Relaxed surfaces of ZrTiCr2As2 (Pmc21)

Miller indices refer to the conventional cell with roughly a = 3.7 Å, b = 7.9 Å, c = 6.6 Å. A slab's termination, or an adsorbate's site, needn't be the most stable one. Unless it was free, the lattice is the bulk crystal's, which may come from another functional.

A (102) slab (20 As, 20 Cr, 10 Ti and 10 Zr atoms, net moment 5.9 μB), relaxed in r2SCAN with the first 20 atoms held:
60
Lattice="7.7759 0 0 0 9.9828 0 0 0 26.1832" pbc="T T F"
Zr 4.513 0.115 11.063
Zr 3.263 5.106 11.063
As 2.96 2.422 11.282
As 4.816 7.414 11.282
As 6.943 3.929 12.434
As 0.833 8.92 12.434
Ti 7.199 1.276 12.617
Ti 0.577 6.267 12.617
Cr 2.347 0.826 13.141
Cr 1.488 3.398 13.052
Cr 5.429 5.818 13.141
Cr 6.288 8.39 13.052
Zr 4.513 2.988 13.53
Zr 3.263 7.979 13.53
As 4.816 0.304 13.749
As 2.96 5.295 13.749
As 0.833 1.811 14.901
As 6.943 6.802 14.901
Ti 7.199 4.149 15.084
Ti 0.577 9.14 15.084
As 0.861 3.316 7.519
As 6.915 8.308 7.519
Ti 0.575 0.658 7.997
Ti 7.201 5.65 7.997
Cr 5.445 0.293 8.171
Cr 2.331 5.284 8.171
Cr 6.31 2.742 8.258
Cr 1.466 7.733 8.258
As 4.757 4.664 8.493
As 3.019 9.655 8.493
Zr 3.236 2.367 8.633
Zr 4.539 7.358 8.633
As 6.93 1.079 10.072
As 0.846 6.07 10.072
Ti 0.622 3.398 10.229
Ti 7.154 8.39 10.229
Cr 1.528 0.468 10.511
Cr 6.248 5.46 10.511
Cr 5.406 3.034 10.633
Cr 2.37 8.026 10.633
Cr 6.304 1.215 15.583
Cr 2.33 3.731 15.645
Cr 1.472 6.206 15.583
Cr 5.446 8.722 15.645
Zr 3.247 0.866 16.02
Zr 4.528 5.858 16.02
As 4.818 3.16 16.181
As 2.958 8.151 16.181
Ti 0.612 1.936 17.46
As 0.843 4.598 17.548
Ti 7.164 6.928 17.46
As 6.933 9.589 17.548
Cr 6.261 4.044 18.027
Cr 1.515 9.036 18.027
Cr 5.397 1.549 18.103
Cr 2.379 6.54 18.103
Zr 3.345 3.64 18.367
Zr 4.431 8.632 18.367
As 2.937 0.99 18.833
As 4.839 5.981 18.833

A (121) slab (20 As, 20 Cr, 10 Ti and 10 Zr atoms, net moment 3.7 μB), relaxed in r2SCAN with the first 19 atoms held:
60
Lattice="7.5256 0 0 3.8112 10.1638 0 0 0 26.3849" pbc="T T F"
As 3.315 2.216 11.185
Cr 8.384 8.065 11.374
As 9.936 10.052 11.364
As 4.361 6.282 12.539
Cr 5.924 8.233 12.507
As 7.171 3.809 12.596
Zr 9.279 5.618 12.859
Ti 3.976 0.362 12.991
Cr 1.763 2.545 13.144
Cr 6.829 1.4 13.172
Zr 4.563 3.607 13.305
Ti 10.597 8.588 13.499
As 1.409 0.109 13.688
Cr 6.478 5.958 13.877
As 8.031 7.945 13.868
As 2.455 4.175 15.043
Cr 4.019 6.126 15.011
As 5.265 1.701 15.099
Zr 7.373 3.51 15.363
As 4.158 0.29 7.346
As 3.398 8.024 7.458
Cr 5.846 2.086 7.596
Zr 5.485 9.707 7.938
Cr 2.939 5.543 8.065
Cr 5.511 6.718 8.118
Ti 7.739 4.506 8.342
Zr 8.318 7.758 8.32
As 5.108 4.25 8.527
Ti 3.101 2.484 8.631
As 8.078 1.885 8.73
Cr 10.154 10.101 8.808
Cr 4.033 0.182 9.938
As 9.079 5.912 10.141
As 6.264 8.378 10.062
Zr 3.633 7.722 10.327
Ti 5.891 2.444 10.505
Cr 8.699 3.454 10.62
Cr 3.691 4.656 10.608
Zr 6.447 5.685 10.756
Ti 1.143 0.502 10.98
Ti 5.901 8.474 15.521
Cr 7.44 0.498 15.681
Cr 8.637 9.447 15.775
Zr 2.666 1.502 15.855
Ti 8.725 6.505 15.973
As 3.305 8.218 16.121
As 6.114 5.897 16.308
Cr 4.578 3.848 16.381
Cr 2.234 4.117 17.556
As 8.117 2.174 17.741
Zr 5.554 1.519 17.809
Ti 3.95 6.385 17.859
As 7.289 9.872 17.95
Cr 6.822 7.43 18.135
Zr 4.599 9.592 18.148
Ti 6.905 4.511 18.245
Cr 9.443 8.538 18.206
As 8.945 6.148 18.719
Cr 2.847 1.98 18.845
As 4.476 3.927 18.948

A (111) slab (16 As, 16 Cr, 8 Ti and 8 Zr atoms, net moment 3.9 μB), relaxed in r2SCAN with the first 18 atoms held:
48
Lattice="7.5256 0 0 1.9056 8.4365 0 0 0 26.8465" pbc="T T F"
Ti 8.691 7.221 11.358
Zr 7.373 4.194 11.628
As 5.265 2.389 11.914
As 6.125 6.716 11.901
Cr 4.573 4.821 12.5
Zr 2.658 2.407 12.651
Cr 7.383 1.345 12.812
Cr 4.923 0.259 13.179
Ti 3.976 7.651 13.314
Cr 2.113 5.318 13.533
As 8.075 3.465 14.142
As 8.935 7.616 14.055
Ti 6.786 5.952 14.374
Zr 5.468 2.925 14.644
As 3.36 1.119 14.93
As 4.219 5.446 14.917
Cr 2.667 3.552 15.516
Zr 0.752 1.137 15.667
Cr 5.87 7.864 7.682
As 4.209 6.008 7.978
As 3.149 1.746 8.1
Ti 3.19 8.406 8.623
Zr 1.705 5.456 8.732
As 7.141 3.707 8.793
As 8.121 7.925 8.834
Cr 6.376 6.082 9.456
Zr 4.51 3.643 9.572
Cr 1.682 2.609 9.847
Cr 6.855 1.536 10.115
Ti 3.98 0.488 10.367
Cr 4.039 6.576 10.489
As 1.415 0.434 11.119
As 2.464 4.718 11.14
Cr 5.532 0.158 15.825
Ti 2.113 6.416 16.291
Cr 4.804 7.44 16.293
Cr 7.839 4.11 16.588
As 7.036 6.431 16.932
Ti 4.98 4.745 17.236
As 6.206 2.314 17.279
Zr 3.667 1.675 17.561
As 2.541 4.111 18.012
As 1.589 0.126 18.268
Zr 8.349 8.318 18.512
Cr 0.793 2.429 18.588
Cr 3.124 6.274 18.942
Cr 5.616 7.289 18.889
Ti 7.932 5.28 19.002
